Relaxed surfaces of MoTaW2 (C2/m)

Miller indices refer to the conventional cell with roughly a = 9.0 Å, b = 9.0 Å, c = 5.3 Å, beta = 115.2°. A slab's termination, or an adsorbate's site, needn't be the most stable one. Unless it was free, the lattice is the bulk crystal's, which may come from another functional.

A (11-1) slab (9 Mo, 9 Ta and 18 W atoms), relaxed in r2SCAN with the first 12 atoms held:
36
Lattice="6.382 0 0 -1.5842 6.7809 0 0 0 26.2315" pbc="T T F"
W 1.587 0.032 11.996
W 4.794 0.031 11.996
W -0.004 2.24 11.966
W 3.202 2.239 11.966
Ta 1.603 4.526 11.981
Ta 4.794 4.526 11.981
Mo 3.197 0.003 14.221
Ta 1.598 2.271 14.239
Mo 4.789 2.271 14.239
W 4.789 6.777 14.212
Mo 0 4.54 14.257
W 3.206 4.547 14.266
Ta 3.188 2.24 7.472
Ta 0.007 2.265 7.456
W -0.013 6.717 7.547
W 3.225 6.743 7.549
W 1.608 4.578 7.571
W 4.786 4.557 7.564
Mo -0.001 0.01 9.713
Ta 3.191 0.008 9.732
Mo 1.592 2.269 9.717
W 4.798 2.277 9.729
W -0.001 4.495 9.701
Mo 3.204 4.506 9.702
Ta 1.593 0.008 16.503
Ta 4.785 0.018 16.491
W -0.002 2.307 16.525
W 3.201 2.299 16.513
W 1.604 4.507 16.5
W 4.79 4.511 16.498
W 4.773 2.249 18.643
W 3.208 0.044 18.682
Mo 6.361 0.044 18.707
Mo 1.61 2.243 18.674
Ta 0.005 4.548 18.75
Mo 3.196 4.548 18.66

A (010) slab (9 Mo, 9 Ta and 18 W atoms), relaxed in r2SCAN with the first 12 atoms held:
36
Lattice="5.2999 0 0 -1.4644 8.1765 0 0 0 26.186" pbc="T T F"
Ta 0 0 11.96
Mo 2.427 1.364 11.96
W 4.791 2.747 11.96
Mo 1.918 4.088 11.96
W -0.955 5.429 11.96
Mo 1.409 6.813 11.96
W 3.826 0.694 14.226
Ta 0.959 2.044 14.215
W 3.392 3.394 14.203
W 0.444 4.782 14.203
Ta 2.877 6.132 14.215
W 0.009 7.482 14.226
Mo 0 0 7.53
W 2.432 1.322 7.538
Mo 4.777 2.705 7.519
Ta 1.918 4.088 7.468
Mo -0.941 5.471 7.519
W 1.404 6.855 7.538
W 3.828 0.694 9.691
Ta 0.961 2.051 9.696
W 3.389 3.397 9.697
W 0.447 4.78 9.697
Ta 2.874 6.126 9.696
W 0.008 7.483 9.691
Mo 0 0 16.495
W 2.424 1.342 16.474
Mo 4.801 2.719 16.482
Ta 1.918 4.088 16.479
Mo -0.965 5.457 16.482
W 1.412 6.835 16.474
W 3.822 0.683 18.622
W 3.426 3.368 18.638
W 0.41 4.809 18.638
W 0.013 7.494 18.622
Ta 0.969 2.058 18.738
Ta 2.867 6.118 18.738

A (40-1) slab (15 Mo, 15 Ta and 30 W atoms), relaxed in r2SCAN:
60
Lattice="9.0196 0 0 4.5098 9.5964 0 0 0 23.9529" pbc="T T F"
Ta 6.778 4.8 7.441
Ta 11.261 4.8 7.441
Ta 4.51 0.005 7.484
Mo 4.51 3.178 7.544
Mo 9.02 6.455 7.537
Mo 4.51 9.585 7.539
W 2.234 1.637 7.553
W 6.785 1.637 7.553
W 9.02 3.125 7.559
W 4.51 6.425 7.571
W 6.722 7.96 7.552
W 11.317 7.96 7.552
Ta 2.26 0.003 9.722
Ta 6.76 0.003 9.722
W 4.51 1.631 9.725
Mo 9.02 1.617 9.715
W 2.271 3.181 9.713
W 6.749 3.181 9.713
Mo 4.51 4.799 9.695
Ta 9.02 4.803 9.708
W 6.753 6.423 9.715
W 11.286 6.423 9.715
W 4.51 7.965 9.721
Mo 9.02 7.988 9.716
Mo 4.51 0.007 11.976
Ta 9.02 0.007 11.976
W 2.268 1.635 11.976
W 6.751 1.635 11.976
W 4.51 3.177 11.97
Mo 9.02 3.196 11.981
Ta 6.765 4.805 11.976
Ta 11.274 4.805 11.976
Mo 4.51 6.414 11.972
W 9.02 6.433 11.983
W 6.778 7.974 11.977
W 11.261 7.974 11.977
Ta 2.26 0.01 14.231
Ta 6.76 0.01 14.231
Mo 4.51 1.622 14.236
W 9.02 1.644 14.231
W 2.243 3.187 14.237
W 6.776 3.187 14.237
Ta 4.51 4.807 14.245
W 6.781 6.429 14.24
W 11.259 6.429 14.24
Mo 4.51 7.992 14.238
W 9.02 7.978 14.228
Mo 9.02 4.81 14.258
Mo 9.02 0.025 16.414
W 2.212 1.649 16.401
W 6.808 1.649 16.401
Mo 4.51 3.155 16.416
W 9.02 3.185 16.382
Mo 9.02 6.432 16.409
W 4.51 6.485 16.394
W 6.744 7.972 16.4
W 11.295 7.972 16.4
Ta 4.51 0.009 16.469
Ta 2.269 4.81 16.512
Ta 6.751 4.81 16.512

A (221) slab (15 Mo, 15 Ta and 30 W atoms), relaxed in r2SCAN:
60
Lattice="6.382 0 0 -3.1935 13.5477 0 0 0 23.9948" pbc="T T F"
W 1.568 2.205 7.535
W 4.8 2.235 7.536
Ta 3.175 4.494 7.488
Mo 3.197 8.975 7.537
Ta -1.605 11.289 7.463
Ta 1.586 11.27 7.476
Mo 3.186 0.049 7.556
W 6.367 0.045 7.595
Mo -0.008 4.491 7.571
W -1.587 6.784 7.581
W 1.571 6.8 7.588
W -0.033 8.976 7.574
Ta 3.187 2.261 9.749
Mo 1.588 4.523 9.742
W 4.786 4.535 9.749
W -0.012 6.749 9.721
W 3.194 6.745 9.712
Mo -1.601 9.035 9.722
Ta 1.592 9.034 9.74
W -0.012 11.306 9.739
W 3.194 11.298 9.739
W -1.609 13.512 9.725
Mo 1.594 13.524 9.724
Ta -0.004 2.253 9.76
Mo 0 0 11.997
Ta 3.191 0 11.997
W 1.588 2.268 12.035
W 4.793 2.274 12.034
W -0.008 4.488 11.992
Mo 3.197 4.497 12
Ta -1.597 6.774 11.997
Ta 1.594 6.774 11.997
Mo -0.008 9.051 11.995
W 3.197 9.059 12.003
W -1.604 11.273 11.96
W 1.601 11.28 11.959
W -1.597 9.013 14.246
Ta 0.001 11.287 14.245
Ta 3.193 11.295 14.235
Mo 1.595 0.024 14.271
W 4.798 0.036 14.27
W 3.201 2.241 14.256
W -0.006 2.25 14.256
Ta 1.597 4.514 14.255
Mo 4.789 4.512 14.272
W -0.006 6.803 14.283
W 3.2 6.798 14.274
Mo 1.6 9.025 14.253
W 3.222 4.572 16.42
W 1.618 6.748 16.406
W 4.776 6.764 16.414
Mo 3.196 9.056 16.423
W -3.178 13.503 16.4
Mo 0.002 13.499 16.439
Ta 1.603 2.278 16.518
Ta 4.794 2.259 16.532
Mo -0.009 4.572 16.457
Ta 0.014 9.054 16.507
W -1.612 11.313 16.459
W 1.62 11.343 16.46

A (100) slab (9 Mo, 9 Ta and 18 W atoms), relaxed in r2SCAN with the first 12 atoms held:
36
Lattice="5.2999 0 0 0 9.0196 0 0 0 26.4844" pbc="T T F"
Ta 4.341 2.255 11.538
Ta 4.341 6.765 11.538
Mo 0.509 0 12.219
W 0.509 4.51 12.241
W 1.908 2.266 12.888
W 1.908 6.753 12.888
Ta 3.382 0 13.582
Mo 3.382 4.51 13.582
W 4.856 2.266 14.276
W 4.856 6.753 14.276
Mo 0.955 0 14.946
W 0.955 4.51 14.923
Ta 1.011 2.296 7.647
Ta 1.011 6.723 7.647
Mo 2.492 4.51 8.243
W 2.402 0 8.274
W 3.813 2.209 8.848
W 3.813 6.811 8.848
Mo 0.011 0 9.413
Ta 0.024 4.51 9.394
W 1.468 2.257 10.195
W 1.468 6.763 10.195
W 2.846 0 10.835
Mo 2.872 4.51 10.836
Ta 2.43 2.258 15.637
Ta 2.43 6.761 15.637
W 3.899 0 16.301
Mo 3.879 4.51 16.329
W 5.29 2.239 17.032
W 5.29 6.78 17.032
Mo 1.458 0 17.615
Ta 1.465 4.51 17.661
W 2.944 2.207 18.239
W 2.944 6.812 18.239
W 4.325 0 18.757
Mo 4.24 4.51 18.782

A (111) slab (24 Mo, 24 Ta and 48 W atoms), relaxed in r2SCAN:
96
Lattice="6.382 0 0 3.1801 18.61 0 0 0 28.0637" pbc="T T F"
Ta 3.183 0.027 7.647
Mo 6.389 0.249 7.667
W 1.592 2.204 8.127
W 4.782 2.184 8.118
W 3.189 11.567 8.213
W 6.373 11.59 8.22
Mo 3.211 4.34 8.611
W 6.354 4.31 8.648
W 4.755 13.576 8.629
Mo 7.987 13.573 8.594
Ta 3.182 15.819 9.004
Ta 6.374 15.801 9.03
Ta 1.593 6.546 9.075
Ta 4.782 6.568 9.068
W 3.181 8.748 9.708
Mo 6.384 8.742 9.671
Mo 4.777 18.079 9.657
W 7.977 18.088 9.678
W 3.202 1.635 10.202
W 6.375 1.663 10.224
W 4.78 10.905 10.158
W 7.981 10.921 10.164
Mo 4.788 3.86 10.749
Ta 1.601 3.854 10.765
Ta 6.381 13.148 10.764
Mo 3.19 13.156 10.76
W 3.2 6.047 11.296
W 6.376 6.043 11.296
W 4.773 15.36 11.287
W 7.988 15.353 11.279
Mo 1.602 8.193 11.803
W 4.78 8.185 11.799
W 3.182 17.49 11.809
Mo 6.385 17.498 11.817
Ta 1.603 1.095 12.411
Ta 4.793 1.104 12.413
Ta 3.193 10.404 12.396
Ta 6.383 10.398 12.399
W 3.205 3.32 12.964
Mo 6.385 3.314 12.964
Mo 4.782 12.613 12.954
W 7.986 12.623 12.968
W 3.184 14.788 13.446
W 6.393 14.789 13.445
W 1.611 5.489 13.459
W 4.785 5.482 13.455
Mo 3.198 7.676 14.03
Ta 6.387 7.676 14.025
Ta 4.788 16.977 14.038
Mo 7.977 16.976 14.034
W 3.21 0.56 14.608
W 6.384 0.554 14.604
W 4.782 9.864 14.619
W 7.991 9.865 14.617
Mo 1.61 2.729 15.099
W 4.79 2.723 15.1
W 3.189 12.03 15.096
Mo 6.393 12.04 15.109
Ta 3.201 4.939 15.651
Ta 6.391 4.948 15.652
Ta 7.982 14.249 15.667
Ta 4.792 14.255 15.665
Mo 4.79 7.155 16.246
W 1.611 7.163 16.254
Mo 3.19 16.459 16.261
W 6.395 16.467 16.265
W 1.619 0 16.767
W 3.187 9.3 16.785
W 6.401 9.293 16.777
W 7.975 18.606 16.767
Mo 3.207 2.182 17.314
Ta 6.394 2.189 17.299
Ta 4.794 11.505 17.3
Mo 7.985 11.497 17.304
W 1.619 4.38 17.84
W 4.792 4.408 17.861
W 3.193 13.732 17.899
W 6.394 13.748 17.906
W 3.198 6.565 18.386
Mo 6.398 6.574 18.407
Mo 4.79 15.911 18.392
W 7.993 15.905 18.356
Ta 4.801 8.851 19.034
Ta 3.2 18.107 18.989
Ta 6.393 18.085 18.995
Ta 1.611 8.834 19.06
W 1.64 1.733 19.416
W 6.42 11.077 19.435
Mo 4.784 1.703 19.453
Mo 3.188 11.08 19.47
W 4.802 13.063 19.844
W 6.403 3.839 19.937
W 3.213 3.858 19.946
W 7.986 13.086 19.85
Mo 1.606 5.794 20.397
Ta 4.812 6.016 20.416

A (20-1) slab (9 Mo, 9 Ta and 18 W atoms), relaxed in r2SCAN with the first 12 atoms held:
36
Lattice="6.9635 0 0 1.1222 6.8725 0 0 0 26.4577" pbc="T T F"
W 3.696 0.167 11.534
W 0.761 3.621 11.534
Mo 3.301 2.806 12.185
W 7.331 6.231 12.199
Ta 5.874 2.033 12.882
Ta 2.953 5.47 12.882
Mo 1.483 1.261 13.58
W 5.54 4.709 13.565
W 4.024 0.446 14.231
W 1.088 3.9 14.231
Ta 3.679 3.127 14.924
Mo 7.722 6.564 14.924
W 5.212 1.491 7.691
W 2.312 4.903 7.691
Mo 0.69 0.587 8.215
W 4.74 4.029 8.262
Ta 7.345 3.276 8.798
Ta 4.417 6.721 8.798
W 2.968 2.522 9.448
Mo 6.996 5.947 9.435
W 5.489 1.715 10.16
W 2.577 5.141 10.16
Ta 1.103 0.938 10.835
Mo 5.143 4.371 10.832
W 6.269 2.363 15.624
W 3.343 5.807 15.624
W 1.824 1.551 16.282
Mo 5.877 4.995 16.269
Ta 4.397 0.781 17.056
Ta 1.48 4.213 17.056
W 0.029 0.025 17.573
Mo 4.056 3.448 17.639
W 6.564 2.604 18.195
W 3.628 6.058 18.195
Mo 2.132 1.812 18.737
Ta 6.222 5.289 18.78

A (201) slab (12 Mo, 12 Ta and 24 W atoms), relaxed in r2SCAN with the first 24 atoms held:
48
Lattice="9.0196 0 0 4.5098 8.2951 0 0 0 24.0959" pbc="T T F"
W 4.51 0.911 10.062
Mo 9.02 0.9 10.082
Mo 4.51 3.684 10.092
Ta 9.02 3.684 10.092
W 4.51 6.456 10.121
Mo 9.02 6.467 10.101
Ta 2.255 1.842 11.398
Ta 6.765 1.842 11.398
W 6.753 4.624 11.422
W 11.286 4.624 11.422
W 6.753 7.355 11.373
W 11.286 7.355 11.373
Mo 0 0 12.704
Ta 4.51 0 12.704
Mo 4.51 2.784 12.713
W 9.02 2.773 12.733
W 4.51 5.522 12.674
Mo 9.02 5.511 12.694
W 2.243 0.94 14.034
W 6.776 0.94 14.034
W 2.243 3.671 13.985
W 6.776 3.671 13.985
Ta 6.765 6.453 14.01
Ta 11.274 6.453 14.01
W 9.02 4.486 7.63
Ta 4.51 7.258 7.609
W 4.51 1.725 7.686
Mo 9.02 1.765 7.679
Mo 4.51 4.421 7.681
Mo 9.02 7.245 7.695
W 2.261 0.002 8.818
W 6.758 0.002 8.818
W 2.256 2.701 8.779
W 6.763 2.701 8.779
Ta 6.757 5.498 8.765
Ta 11.282 5.498 8.765
Mo 4.51 1.843 15.306
W 9.02 1.869 15.298
Mo 9.02 4.64 15.303
Mo 4.51 7.418 15.316
Ta 4.51 4.633 15.359
W 9.02 7.449 15.353
W 2.232 0.071 16.415
W 6.787 0.071 16.415
Ta 2.254 2.877 16.523
Ta 6.765 2.877 16.523
W 6.859 5.627 16.453
W 11.18 5.627 16.453
